Relaxed crystal structures

AuScGeO5 (Pmma), relaxed in r2SCAN:
{"group": "Pmma", "cell": {"a": 11.472, "b": 3.072, "c": 6.66}, "sites": [["Au", "2a", 0, 0, 0], ["Sc", "2d", 0, 0.5, 0.5], ["Ge", "2e", 0.25, 0, 0.327], ["O", "2f", 0.25, 0.5, 0.1904], ["O", "4i", 0.1216, 0, 0.4687], ["O", "4j", 0.0256, 0.5, 0.8127]]}

AuScGeO5 (Cm), relaxed in r2SCAN:
{"group": "Cm", "cell": {"a": 13.32, "b": 3.144, "c": 5.05, "beta": 95.89}, "sites": [["Sc", "2a", 0, 0, 0], ["Ge", "2a", 0.609, 0, 0.5891], ["Au", "2a", 0.3022, 0, 0.3201], ["O", "2a", 0.4865, 0, 0.7411], ["O", "2a", 0.5594, 0, 0.2527], ["O", "2a", 0.1378, 0, 0.7581], ["O", "2a", 0.8598, 0, 0.1371], ["O", "2a", 0.7483, 0, 0.5111]]}

AuScGeO5 (Cc), relaxed in r2SCAN:
{"group": "Cc", "cell": {"a": 14.734, "b": 4.664, "c": 5.179, "beta": 93.51}, "sites": [["Au", "4a", 0, 0.7461, 0], ["Sc", "4a", 0.1757, 0.7812, 0.5493], ["Ge", "4a", 0.3136, 0.7362, 0.1497], ["O", "4a", 0.0692, 0.975, 0.2934], ["O", "4a", 0.1897, 0.6155, 0.1819], ["O", "4a", 0.2671, 0.9451, 0.856], ["O", "4a", 0.3418, 0.4237, 0.9698], ["O", "4a", 0.9373, 0.5863, 0.6805]]}

AuScGeO5 (P-1), relaxed in r2SCAN:
{"group": "P-1", "cell": {"a": 7.717, "b": 4.716, "c": 5.313, "alpha": 90.29, "beta": 99.64, "gamma": 73.92}, "sites": [["Au", "1a", 0, 0, 0], ["Au", "1g", 0, 0.5, 0.5], ["Sc", "2i", 0.3565, 0.8166, 0.4343], ["Ge", "2i", 0.384, 0.302, 0.9205], ["O", "2i", 0.1025, 0.1179, 0.3393], ["O", "2i", 0.136, 0.2613, 0.8384], ["O", "2i", 0.347, 0.6458, 0.0729], ["O", "2i", 0.3571, 0.4386, 0.5925], ["O", "2i", 0.5094, 0.9332, 0.7789]]}

AuScGeO5 (P-1), relaxed in r2SCAN:
{"group": "P-1", "cell": {"a": 5.665, "b": 7.909, "c": 4.937, "alpha": 99.31, "beta": 103.15, "gamma": 96.45}, "sites": [["Au", "2i", 0.1676, 0.533, 0.2929], ["Sc", "2i", 0.7822, 0.1084, 0.089], ["Ge", "2i", 0.3659, 0.2001, 0.5187], ["O", "2i", 0.1403, 0.0575, 0.2531], ["O", "2i", 0.4333, 0.1036, 0.8171], ["O", "2i", 0.6528, 0.2482, 0.4308], ["O", "2i", 0.2681, 0.3993, 0.5983], ["O", "2i", 0.9541, 0.3341, 1.0104]]}

AuScGeO5 (P-1), relaxed in r2SCAN:
{"group": "P-1", "cell": {"a": 5.499, "b": 8.102, "c": 4.916, "alpha": 89.44, "beta": 98.72, "gamma": 101.02}, "sites": [["Au", "2i", 0.1809, 0.5212, 0.7995], ["Sc", "2i", 0.7825, 0.1019, 0.0398], ["Ge", "2i", 0.3608, 0.2026, 0.4692], ["O", "2i", 0.1326, 0.0658, 0.2389], ["O", "2i", 0.4374, 0.0914, 0.7673], ["O", "2i", 0.632, 0.2555, 0.3052], ["O", "2i", 0.2491, 0.3862, 0.4976], ["O", "2i", 0.9273, 0.339, 0.9225]]}

AuGaGeO5 (P-1), relaxed in r2SCAN:
{"group": "P-1", "cell": {"a": 5.378, "b": 7.697, "c": 4.829, "alpha": 99.28, "beta": 101.03, "gamma": 97.57}, "sites": [["Au", "2i", 0.1682, 0.5345, 0.2943], ["Ga", "2i", 0.7815, 0.1061, 0.0782], ["Ge", "2i", 0.3594, 0.1905, 0.5162], ["O", "2i", 0.1194, 0.0466, 0.2518], ["O", "2i", 0.4343, 0.1002, 0.8294], ["O", "2i", 0.6635, 0.2383, 0.4194], ["O", "2i", 0.2782, 0.4002, 0.6025], ["O", "2i", 0.9622, 0.3239, 1.0033]]}

AuGaGeO5 (Pmma), relaxed in r2SCAN:
{"group": "Pmma", "cell": {"a": 11.074, "b": 3.023, "c": 6.312}, "sites": [["Au", "2a", 0, 0, 0], ["Ga", "2d", 0, 0.5, 0.5], ["Ge", "2e", 0.25, 0, 0.3255], ["O", "2f", 0.25, 0.5, 0.1789], ["O", "4i", 0.1153, 0, 0.471], ["O", "4j", 0.0364, 0.5, 0.804]]}

AuScGeO5 (P212121), relaxed in r2SCAN:
{"group": "P2_12_12_1", "cell": {"a": 3.643, "b": 6.54, "c": 15.396}, "sites": [["Au", "4a", 0.0007, 0.1139, 0.2473], ["Sc", "4a", 0.2258, 0.6399, 0.9183], ["Ge", "4a", 0.2301, 0.1293, 0.9388], ["O", "4a", 0.1635, 0.8607, 0.1876], ["O", "4a", 0.2136, 0.3458, 0.862], ["O", "4a", 0.2141, 0.9277, 0.8561], ["O", "4a", 0.2233, 0.8999, 0.0159], ["O", "4a", 0.2292, 0.3451, 0.0328]]}

AuScGeO5 (P212121), relaxed in r2SCAN+rVV10:
{"group": "P2_12_12_1", "cell": {"a": 3.621, "b": 6.531, "c": 15.245}, "sites": [["Au", "4a", -0.0002, 0.1117, 0.2469], ["Sc", "4a", 0.1965, 0.6426, 0.9171], ["Ge", "4a", 0.2083, 0.1302, 0.9379], ["O", "4a", 0.1602, 0.858, 0.1862], ["O", "4a", 0.1931, 0.3478, 0.8607], ["O", "4a", 0.1951, 0.9301, 0.8537], ["O", "4a", 0.1976, 0.8999, 0.015], ["O", "4a", 0.2071, 0.3435, 0.0339]]}
